Relaxed surfaces of V5W3O20 (P1)

Miller indices refer to the conventional cell with roughly a = 3.9 Å, b = 7.6 Å, c = 13.0 Å, alpha = 73.2°, beta = 89.5°, gamma = 89.9°. A slab's termination, or an adsorbate's site, needn't be the most stable one. Unless it was free, the lattice is the bulk crystal's, which may come from another functional.

A (100) slab (40 O, 10 V and 6 W atoms, net moment 6 μB), relaxed in r2SCAN+U with the first 8 atoms held:
56
Lattice="7.4287 0 0 3.6763 12.1286 0 0 0 22.7777" pbc="T T F"
O 3.734 3.601 10.085
O 9.255 9.635 10.06
O 3.701 12.04 10.092
O 7.407 12.056 10.136
O 7.438 3.582 10.164
O 1.86 6.018 10.17
O 5.585 6.085 10.215
O 5.544 9.69 10.159
O 3.71 3.554 5.993
O 9.251 9.581 5.956
O 7.445 3.495 6.125
O 5.544 9.652 6.063
W 9.268 9.559 7.641
V 5.519 9.742 7.616
W 3.708 3.464 7.678
V 7.445 3.53 7.688
O 3.729 1.697 7.969
O 3.782 5.672 8.041
O 5.601 7.805 8.02
O 9.237 7.777 7.984
O 3.711 9.907 8.003
O 7.393 10.015 8.019
O 5.499 11.609 7.994
O 9.322 11.591 8.035
O 7.444 1.614 8.075
O 1.923 4.012 8.081
O 5.525 4.017 8.067
O 7.366 5.614 8.054
W 5.59 6.068 8.5
V 3.688 12.108 8.497
V 1.854 5.947 8.583
V 7.41 11.963 8.55
V 5.509 9.798 11.736
W 3.725 3.591 11.802
V 7.448 3.632 11.754
W 9.269 9.674 11.771
O 3.745 1.886 12.25
O 3.723 9.899 12.163
O 7.41 10.044 12.195
O 5.503 11.622 12.16
O 7.462 1.817 12.297
O 1.939 4.018 12.284
O 5.533 4.026 12.29
O 7.383 5.611 12.263
O 3.788 5.671 12.275
O 5.629 7.977 12.289
O 9.234 7.971 12.312
O 9.352 11.602 12.275
V 0.051 0.117 12.584
W 5.612 6.179 12.637
V 7.408 12.043 12.64
V 1.855 6.029 12.713
O 3.776 12.126 14.143
O 7.359 12.092 14.201
O 1.852 6.068 14.274
O 5.611 6.164 14.321

A (100) slab (40 O, 10 V and 6 W atoms, net moment 6 μB), relaxed in r2SCAN+U with the first 24 atoms held:
56
Lattice="7.4287 0 0 3.6763 12.1286 0 0 0 22.7777" pbc="T T F"
O 3.71 3.554 5.994
O 9.251 9.581 5.957
O 7.445 3.495 6.126
O 5.544 9.652 6.064
W 9.268 9.559 7.642
V 5.519 9.742 7.617
W 3.708 3.464 7.678
V 7.445 3.53 7.688
O 3.729 1.697 7.969
O 3.782 5.672 8.041
O 5.601 7.805 8.021
O 9.237 7.777 7.984
O 3.711 9.907 8.003
O 7.393 10.015 8.02
O 5.499 11.609 7.995
O 9.322 11.591 8.035
O 7.444 1.614 8.076
O 1.923 4.012 8.081
O 5.525 4.017 8.068
O 7.366 5.614 8.055
W 5.59 6.068 8.501
V 3.688 12.108 8.498
V 1.854 5.947 8.584
V 7.41 11.963 8.551
O 3.742 3.544 10.035
O 9.249 9.526 10.018
O 7.424 3.573 10.112
O 3.692 12.056 10.097
O 7.423 12.067 10.14
O 1.871 6.056 10.171
O 5.577 6.118 10.22
O 5.555 9.61 10.159
V 7.444 3.608 11.705
W 9.268 9.626 11.733
V 5.507 9.752 11.732
W 3.725 3.558 11.756
O 3.716 9.858 12.126
O 5.501 11.583 12.132
O 3.743 1.862 12.225
O 1.936 3.988 12.224
O 5.534 3.993 12.241
O 7.381 5.577 12.238
O 7.415 10.009 12.163
O 9.351 11.562 12.217
O 7.46 1.798 12.252
O 3.788 5.631 12.253
O 5.628 7.946 12.325
O 9.234 7.942 12.321
V 0.045 0.094 12.53
W 5.611 6.14 12.627
V 7.41 12.008 12.595
V 1.853 5.991 12.688
O 3.757 12.1 14.089
O 1.852 6.005 14.249
O 7.374 12.058 14.157
O 5.609 6.086 14.31

A (100) slab with H2O added as an adsorbate (2 H, 41 O, 10 V and 6 W atoms, net moment 6 μB), relaxed in r2SCAN+U with the first 24 atoms held:
59
Lattice="7.4287 0 0 3.6763 12.1286 0 0 0 22.7777" pbc="T T F"
O 3.71 3.554 5.994
O 9.251 9.581 5.957
O 7.445 3.495 6.126
O 5.544 9.652 6.064
W 9.268 9.559 7.642
V 5.519 9.742 7.617
W 3.708 3.464 7.678
V 7.445 3.53 7.688
O 3.729 1.697 7.969
O 3.782 5.672 8.041
O 5.601 7.805 8.021
O 9.237 7.777 7.984
O 3.711 9.907 8.003
O 7.393 10.015 8.02
O 5.499 11.609 7.995
O 9.322 11.591 8.035
O 7.444 1.614 8.076
O 1.923 4.012 8.081
O 5.525 4.017 8.068
O 7.366 5.614 8.055
W 5.59 6.068 8.501
V 3.688 12.108 8.498
V 1.854 5.947 8.584
V 7.41 11.963 8.551
O 3.738 3.523 10.04
O 7.424 3.571 10.098
O 5.54 9.612 10.113
O 9.258 9.569 10.059
O 3.708 12.066 10.095
O 7.408 12.087 10.141
O 1.875 6.017 10.172
O 5.572 6.11 10.221
V 7.441 3.604 11.692
V 5.504 9.756 11.687
W 3.723 3.546 11.759
W 9.274 9.601 11.788
O 3.736 9.848 12.095
O 7.387 10.01 12.097
O 5.499 11.593 12.111
O 9.354 11.602 12.132
O 7.459 1.806 12.245
O 3.735 1.852 12.247
O 1.933 3.976 12.232
O 5.531 3.983 12.234
O 7.378 5.564 12.229
O 9.228 7.858 12.19
O 3.783 5.611 12.257
O 5.63 7.936 12.294
V 0.03 0.098 12.492
V 7.417 11.988 12.528
W 5.608 6.14 12.607
V 1.847 5.978 12.663
O 9.254 9.693 14.12
O 7.474 11.936 14.108
O 3.722 12.089 14.055
O 9.257 6.093 14.231
O 5.615 6.1 14.294
H 8.744 10.431 14.497
H 8.988 8.879 14.563

A (100) slab with H2O added as an adsorbate (2 H, 41 O, 10 V and 6 W atoms, net moment 6 μB), relaxed in r2SCAN+U with the first 24 atoms held:
59
Lattice="7.4287 0 0 3.6763 12.1286 0 0 0 22.7777" pbc="T T F"
O 1.852 6.068 6.003
O 5.611 6.164 5.957
O 3.776 12.126 6.134
O 7.359 12.092 6.076
V 1.855 6.029 7.564
W 5.612 6.179 7.64
V 7.408 12.043 7.637
V 0.051 0.117 7.693
O 7.462 1.817 7.98
O 3.745 1.886 8.028
O 1.939 4.018 7.993
O 5.533 4.026 7.987
O 7.383 5.611 8.014
O 3.788 5.671 8.003
O 5.629 7.977 7.988
O 9.234 7.971 7.965
O 9.352 11.602 8.003
O 3.723 9.899 8.114
O 7.41 10.044 8.082
O 5.503 11.622 8.117
W 3.725 3.591 8.475
V 7.448 3.632 8.523
W 9.269 9.674 8.506
V 5.509 9.798 8.541
O 5.567 6.147 10
O 7.43 3.582 10.117
O 5.548 9.674 10.117
O 3.684 12.126 10.141
O 7.433 12.113 10.07
O 3.74 3.569 10.196
O 1.868 6.08 10.209
O 9.257 9.607 10.221
V 0.015 0.017 11.738
W 5.581 6.1 11.719
V 7.414 12.002 11.659
V 1.857 5.986 11.804
O 1.928 3.994 12.149
O 7.449 1.639 12.213
O 5.531 4.018 12.16
O 7.331 5.624 12.169
O 3.811 5.674 12.198
O 5.596 7.837 12.226
O 7.393 10.065 12.218
O 5.509 11.644 12.21
O 9.316 11.646 12.192
O 3.733 1.701 12.288
O 9.244 7.87 12.264
O 3.712 9.989 12.251
V 7.442 3.559 12.534
W 3.713 3.471 12.558
W 9.268 9.63 12.613
V 5.525 9.773 12.608
O 7.493 3.602 14.109
O 1.841 5.958 14.128
O 3.712 3.566 14.246
O 5.558 9.687 14.164
O 9.236 9.63 14.307
H 8.789 5.238 14.56
H 9.018 6.781 14.561

A (100) slab with H2O added as an adsorbate (2 H, 41 O, 10 V and 6 W atoms, net moment 6 μB), relaxed in r2SCAN+U with the first 24 atoms held:
59
Lattice="7.4287 0 0 3.6763 12.1286 0 0 0 22.7777" pbc="T T F"
O 1.852 6.068 6.003
O 5.611 6.164 5.957
O 3.776 12.126 6.134
O 7.359 12.092 6.076
V 1.855 6.029 7.564
W 5.612 6.179 7.64
V 7.408 12.043 7.637
V 0.051 0.117 7.693
O 7.462 1.817 7.98
O 3.745 1.886 8.028
O 1.939 4.018 7.993
O 5.533 4.026 7.987
O 7.383 5.611 8.014
O 3.788 5.671 8.003
O 5.629 7.977 7.988
O 9.234 7.971 7.965
O 9.352 11.602 8.003
O 3.723 9.899 8.114
O 7.41 10.044 8.082
O 5.503 11.622 8.117
W 3.725 3.591 8.475
V 7.448 3.632 8.523
W 9.269 9.674 8.506
V 5.509 9.798 8.541
O 5.574 6.159 10.011
O 7.43 3.601 10.117
O 1.876 6.117 10.065
O 5.548 9.66 10.113
O 3.685 12.097 10.097
O 3.74 3.608 10.195
O 9.25 9.56 10.222
O 7.429 12.081 10.215
V 0.012 0.024 11.698
V 1.852 5.99 11.651
W 5.593 6.104 11.729
V 7.412 11.989 11.811
O 7.44 1.646 12.141
O 3.726 1.783 12.224
O 1.922 4.066 12.165
O 5.527 4.067 12.182
O 7.371 5.638 12.162
O 3.782 5.715 12.196
O 3.709 9.815 12.227
O 7.393 10.014 12.211
O 5.442 11.609 12.204
O 9.381 11.579 12.171
O 5.63 7.815 12.252
O 9.21 7.773 12.339
V 7.445 3.574 12.54
W 3.708 3.524 12.562
W 9.261 9.568 12.59
V 5.5 9.761 12.613
O 7.446 3.517 14.106
O 5.533 9.698 14.17
O 7.424 12.067 14.157
O 3.719 3.548 14.258
O 9.212 9.691 14.283
H 3.928 0.812 14.521
H 7.967 11.435 14.647

A (100) slab with H2O added as an adsorbate (2 H, 41 O, 10 V and 6 W atoms, net moment 6 μB), relaxed in r2SCAN+U with the first 24 atoms held:
59
Lattice="7.4287 0 0 3.6763 12.1286 0 0 0 22.7777" pbc="T T F"
O 1.852 6.068 6.003
O 5.611 6.164 5.957
O 3.776 12.126 6.134
O 7.359 12.092 6.076
V 1.855 6.029 7.564
W 5.612 6.179 7.64
V 7.408 12.043 7.637
V 0.051 0.117 7.693
O 7.462 1.817 7.98
O 3.745 1.886 8.028
O 1.939 4.018 7.993
O 5.533 4.026 7.987
O 7.383 5.611 8.014
O 3.788 5.671 8.003
O 5.629 7.977 7.988
O 9.234 7.971 7.965
O 9.352 11.602 8.003
O 3.723 9.899 8.114
O 7.41 10.044 8.082
O 5.503 11.622 8.117
W 3.725 3.591 8.475
V 7.448 3.632 8.523
W 9.269 9.674 8.506
V 5.509 9.798 8.541
O 1.898 6.107 10.022
O 3.769 -0.001 10.085
O 7.454 3.576 10.118
O 5.559 6.146 10.073
O 5.551 9.691 10.114
O 3.683 12.119 10.141
O 3.714 3.56 10.196
O 9.255 9.589 10.222
V 1.871 5.989 11.609
V 0.013 0.018 11.738
V 7.424 12.007 11.674
W 5.596 6.145 11.806
O 1.935 4.042 12.125
O 5.525 4.011 12.061
O 7.4 5.641 12.091
O 7.455 1.649 12.196
O 3.768 5.709 12.164
O 5.613 7.911 12.174
O 3.712 9.975 12.242
O 7.406 10.072 12.22
O 9.328 11.633 12.197
O 5.507 11.657 12.212
O 3.728 1.72 12.315
O 9.249 7.805 12.281
W 3.729 3.499 12.509
V 7.443 3.579 12.459
W 9.274 9.592 12.599
V 5.529 9.79 12.617
O 7.366 3.685 14.038
O 5.674 5.911 14.124
O 3.783 3.697 14.199
O 5.555 9.705 14.172
O 9.255 9.628 14.286
H 6.346 5.241 14.362
H 4.854 5.561 14.504

A (100) slab with H2O added as an adsorbate (2 H, 41 O, 10 V and 6 W atoms, net moment 6 μB), relaxed in r2SCAN+U with the first 24 atoms held:
59
Lattice="7.4287 0 0 3.6763 12.1286 0 0 0 22.7777" pbc="T T F"
O 1.852 6.068 6.003
O 5.611 6.164 5.957
O 3.776 12.126 6.134
O 7.359 12.092 6.076
V 1.855 6.029 7.564
W 5.612 6.179 7.64
V 7.408 12.043 7.637
V 0.051 0.117 7.693
O 7.462 1.817 7.98
O 3.745 1.886 8.028
O 1.939 4.018 7.993
O 5.533 4.026 7.987
O 7.383 5.611 8.014
O 3.788 5.671 8.003
O 5.629 7.977 7.988
O 9.234 7.971 7.965
O 9.352 11.602 8.003
O 3.723 9.899 8.114
O 7.41 10.044 8.082
O 5.503 11.622 8.117
W 3.725 3.591 8.475
V 7.448 3.632 8.523
W 9.269 9.674 8.506
V 5.509 9.798 8.541
O 1.89 6.109 10.023
O 3.767 0 10.087
O 7.451 3.578 10.117
O 5.568 6.145 10.082
O 5.551 9.691 10.114
O 3.68 12.119 10.14
O 3.718 3.559 10.197
O 9.255 9.589 10.222
V 1.869 5.99 11.61
V 0.011 0.019 11.737
V 7.422 12.006 11.675
W 5.595 6.146 11.814
O 1.933 4.04 12.119
O 5.524 4.009 12.068
O 7.4 5.644 12.107
O 7.451 1.648 12.197
O 3.767 5.709 12.16
O 5.61 7.912 12.183
O 3.71 9.978 12.243
O 7.405 10.071 12.22
O 9.324 11.634 12.196
O 5.506 11.658 12.211
O 3.726 1.721 12.322
O 9.248 7.806 12.282
W 3.727 3.5 12.507
V 7.446 3.577 12.468
W 9.274 9.594 12.6
V 5.528 9.793 12.621
O 7.39 3.671 14.047
O 5.645 5.902 14.131
O 3.776 3.712 14.197
O 5.555 9.714 14.176
O 9.252 9.629 14.287
H 6.368 5.297 14.383
H 4.848 5.471 14.479

A (100) slab with H2O added as an adsorbate (2 H, 41 O, 10 V and 6 W atoms, net moment 6 μB), relaxed in r2SCAN+U with the first 24 atoms held:
59
Lattice="7.4287 0 0 3.6763 12.1286 0 0 0 22.7777" pbc="T T F"
O 3.71 3.554 5.994
O 9.251 9.581 5.957
O 7.445 3.495 6.126
O 5.544 9.652 6.064
W 9.268 9.559 7.642
V 5.519 9.742 7.617
W 3.708 3.464 7.678
V 7.445 3.53 7.688
O 3.729 1.697 7.969
O 3.782 5.672 8.041
O 5.601 7.805 8.021
O 9.237 7.777 7.984
O 3.711 9.907 8.003
O 7.393 10.015 8.02
O 5.499 11.609 7.995
O 9.322 11.591 8.035
O 7.444 1.614 8.076
O 1.923 4.012 8.081
O 5.525 4.017 8.068
O 7.366 5.614 8.055
W 5.59 6.068 8.501
V 3.688 12.108 8.498
V 1.854 5.947 8.584
V 7.41 11.963 8.551
O 7.41 3.575 10.044
O 9.239 9.503 10.031
O 3.75 3.592 10.066
O 3.69 12.047 10.099
O 7.424 12.028 10.141
O 1.862 6.079 10.171
O 5.586 6.138 10.218
O 5.559 9.596 10.159
V 7.438 3.62 11.638
W 9.266 9.61 11.743
V 5.503 9.734 11.732
W 3.728 3.527 11.797
O 3.748 1.792 12.095
O 1.902 3.993 12.122
O 3.713 9.836 12.123
O 5.497 11.571 12.126
O 7.459 1.805 12.205
O 5.559 4.005 12.174
O 7.385 5.586 12.202
O 3.789 5.651 12.209
O 7.413 10.001 12.185
O 9.351 11.548 12.216
O 5.633 7.945 12.326
O 9.224 7.929 12.352
V 0.045 0.107 12.499
V 1.857 5.964 12.627
W 5.605 6.126 12.595
V 7.407 11.997 12.564
O 0.085 0.007 14.064
O 3.684 0.047 14.128
O 3.689 3.544 14.142
O 1.913 5.854 14.201
O 5.602 6.054 14.28
H 3.496 2.682 14.532
H 3.11 4.205 14.558

A (100) slab with NH3 added as an adsorbate (3 H, 1 N, 40 O, 10 V and 6 W atoms, net moment 6 μB), relaxed in r2SCAN+U with the first 24 atoms held:
60
Lattice="7.4287 0 0 3.6763 12.1286 0 0 0 22.7777" pbc="T T F"
O 3.71 3.554 5.994
O 9.251 9.581 5.957
O 7.445 3.495 6.126
O 5.544 9.652 6.064
W 9.268 9.559 7.642
V 5.519 9.742 7.617
W 3.708 3.464 7.678
V 7.445 3.53 7.688
O 3.729 1.697 7.969
O 3.782 5.672 8.041
O 5.601 7.805 8.021
O 9.237 7.777 7.984
O 3.711 9.907 8.003
O 7.393 10.015 8.02
O 5.499 11.609 7.995
O 9.322 11.591 8.035
O 7.444 1.614 8.076
O 1.923 4.012 8.081
O 5.525 4.017 8.068
O 7.366 5.614 8.055
W 5.59 6.068 8.501
V 3.688 12.108 8.498
V 1.854 5.947 8.584
V 7.41 11.963 8.551
O 7.424 3.488 10.041
O 9.266 9.525 10.007
O 3.735 3.602 10.06
O 5.568 9.537 10.064
O 7.423 12.017 10.143
O 3.688 12.103 10.108
O 1.855 6.056 10.174
O 5.583 6.12 10.22
V 7.435 3.669 11.618
V 5.568 9.694 11.645
W 9.275 9.606 11.723
W 3.716 3.508 11.797
O 3.724 1.765 12.06
O 1.885 3.969 12.15
O 5.489 11.608 12.123
O 5.566 3.957 12.164
O 3.779 5.615 12.197
O 7.385 5.576 12.158
O 3.677 9.976 12.183
O 7.468 10.006 12.198
O 9.346 11.58 12.211
O 9.278 7.921 12.292
O 5.598 7.884 12.369
O 7.44 1.817 12.46
V 3.749 11.97 12.541
V 1.859 5.97 12.611
W 5.588 6.107 12.591
V 7.405 11.99 12.563
H 7.387 1.998 13.408
O 3.689 0.056 14.128
N 3.701 3.489 14.125
O 3.773 12.001 14.109
O 1.863 5.931 14.186
O 5.591 5.941 14.28
H 3.66 2.621 14.661
H 3.669 4.298 14.748

A (100) slab with NH3 added as an adsorbate (3 H, 1 N, 40 O, 10 V and 6 W atoms, net moment 6 μB), relaxed in r2SCAN+U with the first 24 atoms held:
60
Lattice="7.4287 0 0 3.6763 12.1286 0 0 0 22.7777" pbc="T T F"
O 1.852 6.068 6.003
O 5.611 6.164 5.957
O 3.776 12.126 6.134
O 7.359 12.092 6.076
V 1.855 6.029 7.564
W 5.612 6.179 7.64
V 7.408 12.043 7.637
V 0.051 0.117 7.693
O 7.462 1.817 7.98
O 3.745 1.886 8.028
O 1.939 4.018 7.993
O 5.533 4.026 7.987
O 7.383 5.611 8.014
O 3.788 5.671 8.003
O 5.629 7.977 7.988
O 9.234 7.971 7.965
O 9.352 11.602 8.003
O 3.723 9.899 8.114
O 7.41 10.044 8.082
O 5.503 11.622 8.117
W 3.725 3.591 8.475
V 7.448 3.632 8.523
W 9.269 9.674 8.506
V 5.509 9.798 8.541
O 5.57 6.081 10.033
O 9.296 6.165 9.989
O 7.438 0.048 10.113
O 3.757 0.063 10.05
O 7.44 3.594 10.115
O 5.55 9.71 10.114
O 3.727 3.566 10.197
O 9.262 9.543 10.236
V 1.846 5.944 11.563
V 7.372 12.092 11.64
V 0.069 0.098 11.71
W 5.585 6.144 11.774
O 1.912 4.049 12.095
O 5.514 4.028 12.146
O 3.729 5.702 12.122
O 7.409 5.65 12.115
O 5.613 7.886 12.078
O 7.448 10.165 12.136
O 7.464 1.717 12.175
O 3.662 10.027 12.178
O 5.497 11.752 12.183
O 9.316 11.762 12.201
O 3.696 1.762 12.331
W 3.709 3.539 12.541
V 7.432 3.611 12.524
O 9.132 7.78 12.464
W 9.29 9.838 12.544
V 5.56 9.81 12.61
H 8.78 7.561 13.34
O 7.431 3.645 14.098
N 5.546 6.111 14.092
O 3.698 3.709 14.231
O 5.598 9.615 14.176
O 9.235 9.739 14.233
H 5.582 6.971 14.643
H 5.433 5.295 14.697

A (100) slab with NH3 added as an adsorbate (3 H, 1 N, 40 O, 10 V and 6 W atoms, net moment 6 μB), relaxed in r2SCAN+U with the first 24 atoms held:
60
Lattice="7.4287 0 0 3.6763 12.1286 0 0 0 22.7777" pbc="T T F"
O 3.71 3.554 5.994
O 9.251 9.581 5.957
O 7.445 3.495 6.126
O 5.544 9.652 6.064
W 9.268 9.559 7.642
V 5.519 9.742 7.617
W 3.708 3.464 7.678
V 7.445 3.53 7.688
O 3.729 1.697 7.969
O 3.782 5.672 8.041
O 5.601 7.805 8.021
O 9.237 7.777 7.984
O 3.711 9.907 8.003
O 7.393 10.015 8.02
O 5.499 11.609 7.995
O 9.322 11.591 8.035
O 7.444 1.614 8.076
O 1.923 4.012 8.081
O 5.525 4.017 8.068
O 7.366 5.614 8.055
W 5.59 6.068 8.501
V 3.688 12.108 8.498
V 1.854 5.947 8.584
V 7.41 11.963 8.551
O 3.739 3.536 10.028
O 7.424 3.558 10.105
O 5.547 9.596 10.105
O 9.254 9.59 10.063
O 3.705 12.07 10.098
O 7.404 12.088 10.14
O 1.872 6.002 10.172
O 5.576 6.109 10.222
W 3.724 3.55 11.748
V 7.441 3.603 11.697
V 5.505 9.752 11.678
W 9.267 9.59 11.803
O 9.211 7.834 12.144
O 3.738 9.817 12.099
O 7.382 10.002 12.119
O 5.487 11.587 12.069
O 9.355 11.61 12.119
O 3.736 1.855 12.219
O 1.934 3.972 12.23
O 5.531 3.978 12.232
O 3.785 5.615 12.245
O 7.379 5.555 12.234
O 7.46 1.802 12.269
O 5.636 7.929 12.299
V 7.452 0.094 12.463
V 7.408 11.997 12.511
W 5.608 6.135 12.606
V 1.849 5.974 12.65
O 3.734 12.015 14.03
O 7.389 11.994 14.087
O 1.854 6.111 14.217
N 9.297 9.666 14.174
O 5.604 6.092 14.293
H 10.051 10.267 14.504
H 9.423 8.739 14.571
H 8.441 10.061 14.555

A (100) slab with NH3 added as an adsorbate (3 H, 1 N, 40 O, 10 V and 6 W atoms, net moment 6 μB), relaxed in r2SCAN+U with the first 24 atoms held:
60
Lattice="7.4287 0 0 3.6763 12.1286 0 0 0 22.7777" pbc="T T F"
O 3.71 3.554 5.994
O 9.251 9.581 5.957
O 7.445 3.495 6.126
O 5.544 9.652 6.064
W 9.268 9.559 7.642
V 5.519 9.742 7.617
W 3.708 3.464 7.678
V 7.445 3.53 7.688
O 3.729 1.697 7.969
O 3.782 5.672 8.041
O 5.601 7.805 8.021
O 9.237 7.777 7.984
O 3.711 9.907 8.003
O 7.393 10.015 8.02
O 5.499 11.609 7.995
O 9.322 11.591 8.035
O 7.444 1.614 8.076
O 1.923 4.012 8.081
O 5.525 4.017 8.068
O 7.366 5.614 8.055
W 5.59 6.068 8.501
V 3.688 12.108 8.498
V 1.854 5.947 8.584
V 7.41 11.963 8.551
O 3.748 3.558 10.006
O 9.246 9.525 10.014
O 3.69 12.013 10.091
O 7.424 12.065 10.142
O 7.422 3.635 10.238
O 1.869 6.071 10.171
O 5.577 6.139 10.22
O 5.558 9.605 10.156
W 3.729 3.574 11.728
W 9.265 9.638 11.727
V 5.512 9.759 11.727
V 7.445 3.607 11.849
O 7.461 1.704 12.095
O 3.71 9.892 12.128
O 5.511 11.578 12.133
O 3.743 1.878 12.207
O 1.969 4.019 12.221
O 5.502 4.026 12.247
O 3.782 5.676 12.203
O 7.373 5.651 12.229
O 7.412 10.016 12.162
O 9.338 11.561 12.224
O 9.237 7.961 12.335
O 5.613 7.978 12.35
V 0.045 0.062 12.507
W 5.603 6.166 12.606
V 7.408 12.019 12.583
V 1.86 6.014 12.657
O 0.081 0.071 14.086
O 7.368 12.098 14.147
N 7.463 3.471 14.201
O 1.866 5.983 14.228
O 5.586 6.055 14.297
H 7.431 2.486 14.454
H 8.298 3.87 14.618
H 6.682 3.929 14.662

A (100) slab with NH3 added as an adsorbate (3 H, 1 N, 40 O, 10 V and 6 W atoms, net moment 6 μB), relaxed in r2SCAN+U with the first 24 atoms held:
60
Lattice="7.4287 0 0 3.6763 12.1286 0 0 0 22.7777" pbc="T T F"
O 1.852 6.068 6.003
O 5.611 6.164 5.957
O 3.776 12.126 6.134
O 7.359 12.092 6.076
V 1.855 6.029 7.564
W 5.612 6.179 7.64
V 7.408 12.043 7.637
V 0.051 0.117 7.693
O 7.462 1.817 7.98
O 3.745 1.886 8.028
O 1.939 4.018 7.993
O 5.533 4.026 7.987
O 7.383 5.611 8.014
O 3.788 5.671 8.003
O 5.629 7.977 7.988
O 9.234 7.971 7.965
O 9.352 11.602 8.003
O 3.723 9.899 8.114
O 7.41 10.044 8.082
O 5.503 11.622 8.117
W 3.725 3.591 8.475
V 7.448 3.632 8.523
W 9.269 9.674 8.506
V 5.509 9.798 8.541
O 1.881 6.113 10.004
O 3.762 0.002 10.089
O 7.436 3.575 10.116
O 5.568 6.119 10.077
O 5.549 9.699 10.115
O 3.679 12.118 10.14
O 3.735 3.56 10.197
O 9.254 9.59 10.224
V 1.86 5.986 11.59
V 7.435 0.024 11.737
V 7.419 12.013 11.676
W 5.589 6.14 11.818
O 1.925 4.04 12.095
O 5.52 4.033 12.135
O 7.401 5.645 12.105
O 3.75 5.706 12.143
O 5.608 7.923 12.14
O 7.443 1.649 12.192
O 3.706 9.972 12.24
O 7.401 10.073 12.213
O 9.321 11.634 12.197
O 5.502 11.656 12.219
O 3.726 1.727 12.315
O 9.242 7.804 12.27
W 3.71 3.507 12.519
V 7.448 3.582 12.487
W 9.268 9.591 12.588
V 5.524 9.787 12.598
O 7.449 3.629 14.063
O 3.707 3.687 14.21
N 5.615 6.053 14.191
O 5.556 9.655 14.158
O 9.243 9.617 14.278
H 6.418 5.524 14.525
H 4.796 5.587 14.573
H 5.661 6.986 14.591

A (100) slab with H added as an adsorbate (1 H, 40 O, 10 V and 6 W atoms, net moment 7 μB), relaxed in r2SCAN+U with the first 24 atoms held:
57
Lattice="7.4287 0 0 3.6763 12.1286 0 0 0 22.7777" pbc="T T F"
O 1.852 6.068 6.003
O 5.611 6.164 5.957
O 3.776 12.126 6.134
O 7.359 12.092 6.076
V 1.855 6.029 7.564
W 5.612 6.179 7.64
V 7.408 12.043 7.637
V 0.051 0.117 7.693
O 7.462 1.817 7.98
O 3.745 1.886 8.028
O 1.939 4.018 7.993
O 5.533 4.026 7.987
O 7.383 5.611 8.014
O 3.788 5.671 8.003
O 5.629 7.977 7.988
O 9.234 7.971 7.965
O 9.352 11.602 8.003
O 3.723 9.899 8.114
O 7.41 10.044 8.082
O 5.503 11.622 8.117
W 3.725 3.591 8.475
V 7.448 3.632 8.523
W 9.269 9.674 8.506
V 5.509 9.798 8.541
O 3.779 0.038 10.012
O 5.569 6.119 9.991
O 7.424 3.59 10.114
O 1.869 6.103 10.061
O 5.517 9.67 10.133
O 11.08 12.119 10.125
O 3.738 3.579 10.196
O 9.299 9.581 10.222
V 1.853 5.991 11.649
V 7.422 12.041 11.602
V 7.411 0.029 11.726
W 5.58 6.089 11.713
O 7.429 10.079 12.05
O 5.513 11.66 12.112
O 7.442 1.653 12.196
O 5.52 4.04 12.198
O 1.912 4.054 12.153
O 7.362 5.646 12.166
O 3.769 5.676 12.184
O 5.566 7.801 12.188
O 9.289 11.667 12.163
O 3.71 1.732 12.278
O 9.248 7.822 12.293
O 3.673 10.053 12.363
V 5.565 9.815 12.483
W 3.696 3.503 12.574
V 7.441 3.57 12.567
W 9.245 9.615 12.568
O 7.459 3.554 14.131
O 5.855 9.712 14.183
O 8.983 9.679 14.25
O 3.68 3.589 14.26
H 6.75 9.672 14.57

A (100) slab with H added as an adsorbate (1 H, 40 O, 10 V and 6 W atoms, net moment 7 μB), relaxed in r2SCAN+U with the first 24 atoms held:
57
Lattice="7.4287 0 0 3.6763 12.1286 0 0 0 22.7777" pbc="T T F"
O 3.71 3.554 5.994
O 9.251 9.581 5.957
O 7.445 3.495 6.126
O 5.544 9.652 6.064
W 9.268 9.559 7.642
V 5.519 9.742 7.617
W 3.708 3.464 7.678
V 7.445 3.53 7.688
O 3.729 1.697 7.969
O 3.782 5.672 8.041
O 5.601 7.805 8.021
O 9.237 7.777 7.984
O 3.711 9.907 8.003
O 7.393 10.015 8.02
O 5.499 11.609 7.995
O 9.322 11.591 8.035
O 7.444 1.614 8.076
O 1.923 4.012 8.081
O 5.525 4.017 8.068
O 7.366 5.614 8.055
W 5.59 6.068 8.501
V 3.688 12.108 8.498
V 1.854 5.947 8.584
V 7.41 11.963 8.551
O 3.737 3.552 10.018
O 9.253 9.556 10.002
O 7.432 3.548 10.103
O 5.589 9.576 10.06
O 3.674 12.062 10.111
O 7.426 12.082 10.142
O 1.874 6.041 10.173
O 5.572 6.102 10.219
V 5.558 9.728 11.642
W 3.723 3.57 11.738
V 7.443 3.622 11.691
W 9.29 9.629 11.722
O 3.665 9.962 12.121
O 5.456 11.667 12.09
O 7.47 1.726 12.217
O 3.732 1.871 12.205
O 1.924 3.971 12.216
O 5.54 3.955 12.221
O 7.385 5.552 12.21
O 7.47 10.082 12.179
O 9.366 11.651 12.247
O 3.781 5.595 12.262
O 5.61 7.893 12.338
O 9.229 7.94 12.274
V 0.053 0.056 12.411
W 5.61 6.126 12.633
V 7.388 12.046 12.561
V 1.846 5.988 12.668
O 7.225 12.107 14.126
O 1.83 6.009 14.233
O 3.813 12.024 14.155
O 5.625 6.036 14.318
H 4.672 12.079 14.6
